Relaxed point defects in Fe3Ni4 (I4/mmm)

Each is one defect in a periodic cell, named by the atoms that it adds and removes. Nearby atoms may have rearranged, and its site needn't be the most stable one. Unless it was free, the lattice is the bulk crystal's, which may come from another functional.

One interstitial H atom (Fe27HNi36, net moment 99.2 μB), relaxed in r2SCAN with the lattice free:
64
Lattice="-0.0003 7.6803 0.0003 5.0484 -3.8397 -9.0477 -20.1944 15.3592 18.0951" pbc="T T T"
Fe 1.681 -1.277 -3.825
Fe 1.681 1.284 -3.825
Fe 1.685 3.844 -3.824
Ni 0.018 0.003 -2.573
Ni 0.009 2.564 -2.576
Ni 0.009 5.123 -2.576
Ni -1.661 1.279 -1.281
Ni -1.667 3.843 -1.279
Ni -1.661 6.408 -1.281
Fe -3.356 2.555 -0.008
Fe -3.356 5.132 -0.008
Fe -3.36 7.684 -0.019
Ni -1.673 1.282 1.257
Ni -5.05 3.843 1.256
Ni -1.675 3.843 1.262
Ni -5.05 6.404 1.255
Ni -1.673 6.405 1.258
Ni -5.05 8.963 1.255
Ni -3.365 2.563 2.54
Ni -3.365 5.124 2.54
Ni -3.365 7.683 2.538
Ni -6.724 5.122 2.559
Ni -6.726 7.683 2.556
Ni -6.724 10.244 2.559
Fe -5.031 3.843 3.787
Fe -8.405 6.399 3.8
Fe -5.036 6.404 3.788
Fe -8.405 8.968 3.8
Fe -5.036 8.962 3.788
Fe -8.41 11.523 3.803
Fe -6.692 5.115 5.216
Fe -6.707 7.683 5.217
Fe -10.111 10.248 5.221
Fe -6.693 10.252 5.216
Fe -10.112 12.799 5.221
Fe -10.145 15.363 5.163
Ni -11.792 8.971 6.465
Ni -8.365 9.055 6.464
Ni -11.79 11.523 6.469
Ni -8.403 11.523 6.451
Ni -8.365 13.991 6.464
Ni -11.792 14.075 6.466
H -9.17 7.683 6.558
Ni -13.461 10.241 7.768
Ni -10.106 10.256 7.763
Ni -13.461 12.805 7.768
Ni -10.106 12.79 7.763
Ni -13.456 15.363 7.768
Ni -10.147 15.363 7.811
Fe -11.792 8.971 9.047
Fe -15.13 11.523 9.044
Fe -11.788 11.523 9.041
Fe -11.792 14.075 9.048
Ni -13.463 10.242 10.321
Ni -13.463 12.804 10.321
Ni -13.464 15.363 10.321
Ni -15.145 11.523 11.606
Ni -15.146 14.083 11.612
Ni -15.146 16.643 11.612
Fe -16.841 15.363 12.842
Fe -16.844 17.919 12.831
Fe -16.844 20.487 12.831
Fe -20.187 17.923 18.087
Fe -20.187 20.482 18.088

One Fe vacancy (Fe35Ni48, net moment 135 μB), relaxed in r2SCAN:
83
Lattice="5.7282 8.5923 0 5.7282 -8.5923 0 -1.4321 4.2962 -9.5509" pbc="T T T"
Fe 4.284 1.471 -9.546
Fe 7.282 1.519 -9.548
Fe 1.401 4.309 -9.546
Ni 5.521 -2.995 -8.311
Ni -0.219 3.049 -8.311
Ni 8.802 3.017 -8.307
Ni 8.796 5.571 -8.315
Ni 5.836 8.463 -8.253
Ni 2.746 0.137 -8.232
Ni 5.82 0.128 -8.244
Ni 2.849 2.891 -8.24
Ni 5.737 2.879 -8.24
Ni 2.86 5.71 -8.246
Ni 5.742 5.679 -8.245
Ni 2.78 8.461 -8.246
Ni 7.007 -1.562 -6.889
Ni 4.289 -1.372 -6.895
Ni 1.247 1.604 -6.912
Ni 7.316 1.563 -6.89
Ni 1.324 4.327 -6.855
Ni 7.274 4.273 -6.852
Ni 7.31 7.001 -6.907
Ni 4.31 9.985 -6.914
Ni 4.299 1.452 -6.822
Ni 4.292 4.272 -6.804
Ni 4.312 7.113 -6.846
Ni 4.291 -4.257 -6.667
Fe 2.807 0.047 -5.602
Fe 5.768 0.041 -5.56
Fe 8.57 -0.047 -5.604
Fe 5.772 8.545 -5.649
Fe -0.04 2.915 -5.451
Fe 2.809 2.882 -5.545
Fe 5.77 2.859 -5.516
Fe 8.646 2.852 -5.458
Fe 2.835 5.711 -5.546
Fe 5.768 5.655 -5.543
Fe 2.889 -2.851 -5.449
Fe 5.691 -2.825 -5.426
Fe 1.378 1.444 -4.093
Fe 10.064 1.382 -4.1
Fe 4.334 7.121 -4.124
Fe 7.136 7.148 -4.101
Fe 4.256 -1.359 -4.008
Fe 7.189 -1.415 -4.005
Fe 4.255 1.437 -4.034
Fe 7.216 1.414 -4.006
Fe 4.256 4.255 -3.991
Fe 4.253 -4.249 -3.901
Fe 7.218 4.249 -3.949
Fe 1.455 4.343 -3.947
Ni 5.734 8.553 -2.884
Ni 5.712 -2.817 -2.705
Ni 2.751 0.023 -2.699
Ni 5.733 0.024 -2.747
Ni 8.701 -0.031 -2.696
Ni 2.709 2.733 -2.661
Ni 5.726 2.844 -2.729
Ni 5.735 5.668 -2.656
Ni 3.018 5.858 -2.662
Ni 5.714 -5.689 -2.637
Ni 2.715 -2.705 -2.644
Ni 8.777 2.692 -2.639
Ni 4.188 -4.167 -1.297
Ni 7.245 -4.165 -1.305
Ni 4.283 -1.382 -1.306
Ni 7.165 -1.414 -1.305
Ni 4.287 1.417 -1.311
Ni 7.175 1.406 -1.311
Ni 4.204 4.169 -1.307
Ni 7.279 4.159 -1.318
Ni 1.228 -1.275 -1.236
Ni 10.243 1.247 -1.24
Ni 1.223 1.28 -1.244
Ni 4.504 7.292 -1.24
Fe 5.717 -5.605 -0.001
Fe 2.737 -2.757 0
Fe 5.728 0 0
Fe 8.624 -0.013 -0.004
Fe 2.742 2.777 -0.003
Fe 5.74 2.825 -0.005
Fe 8.72 2.757 0
Fe 5.739 5.605 0.001

One Ni vacancy (Fe36Ni47, net moment 137 μB), relaxed in r2SCAN:
83
Lattice="5.7282 8.5923 0 5.7282 -8.5923 0 -1.4321 4.2962 -9.5509" pbc="T T T"
Fe 7.155 1.439 -9.533
Fe 7.145 4.222 -9.546
Fe 1.351 4.362 -9.538
Fe 4.307 7.141 -9.549
Fe 1.396 7.202 -9.533
Ni 5.594 -2.72 -8.276
Ni 2.861 0 -8.265
Ni 5.613 0.041 -8.254
Ni 0.1 2.737 -8.275
Ni 5.614 2.779 -8.272
Ni 2.824 2.938 -8.254
Ni 8.629 5.677 -8.27
Ni 5.843 5.797 -8.279
Ni 5.827 8.542 -8.265
Ni 8.65 2.817 -8.244
Ni 2.833 5.755 -8.236
Ni 2.88 8.576 -8.239
Ni 4.387 -4.35 -6.891
Ni 7.133 4.214 -6.879
Ni 1.317 4.375 -6.879
Ni 4.343 4.357 -6.856
Ni 4.215 -1.376 -6.78
Ni 7.103 -1.385 -6.833
Ni 1.488 1.403 -6.795
Ni 7.141 1.417 -6.843
Ni 4.195 1.45 -6.782
Ni 4.34 7.143 -6.824
Ni 7.247 7.149 -6.797
Ni 4.358 9.942 -6.823
Fe 2.885 -2.935 -5.561
Fe 8.626 2.819 -5.573
Fe 5.68 -2.822 -5.537
Fe 5.696 0.036 -5.492
Fe 8.59 -0.023 -5.516
Fe 0.015 2.84 -5.547
Fe 2.822 2.948 -5.54
Fe 5.717 2.854 -5.526
Fe 2.832 5.749 -5.548
Fe 5.783 5.707 -5.525
Fe 5.784 8.551 -5.489
Fe 2.84 0.014 -5.432
Fe 4.306 -4.323 -4.126
Fe 7.087 -1.457 -3.996
Fe 4.271 -1.421 -3.968
Fe 10.052 1.391 -3.993
Fe 1.381 1.508 -3.987
Fe 4.256 1.469 -4.018
Fe 7.217 1.464 -4.002
Fe 7.208 4.248 -4.006
Fe 1.378 4.337 -4.009
Fe 4.294 4.313 -4.048
Fe 4.322 7.141 -4.037
Fe 7.242 7.057 -3.985
Ni 8.563 -0.091 -2.728
Ni 2.77 0.076 -2.714
Ni 5.745 0.096 -2.717
Ni 5.702 2.841 -2.726
Ni 2.854 2.917 -2.734
Ni 8.744 2.925 -2.653
Ni 5.73 5.695 -2.734
Ni 2.879 5.757 -2.732
Ni 5.835 8.5 -2.723
Ni 5.605 -5.613 -2.647
Ni 3.014 -3.021 -2.635
Ni 5.579 -2.953 -2.643
Ni 7.179 -4.247 -1.316
Ni 1.532 -1.54 -1.33
Ni 7.069 -1.48 -1.325
Ni 4.252 -1.301 -1.332
Ni 10.066 1.286 -1.341
Ni 1.35 1.527 -1.325
Ni 4.24 1.455 -1.287
Ni 7.251 1.472 -1.328
Ni 7.144 4.248 -1.33
Ni 4.293 4.297 -1.295
Ni 4.337 7.139 -1.292
Fe 5.627 -5.649 -0.115
Fe 2.955 -2.938 -0.092
Fe 5.612 -2.878 -0.091
Fe 8.702 2.88 -0.103
Fe 0.076 -0.065 -0.001
Fe 5.747 0.063 0
Fe 5.765 5.681 -0.001
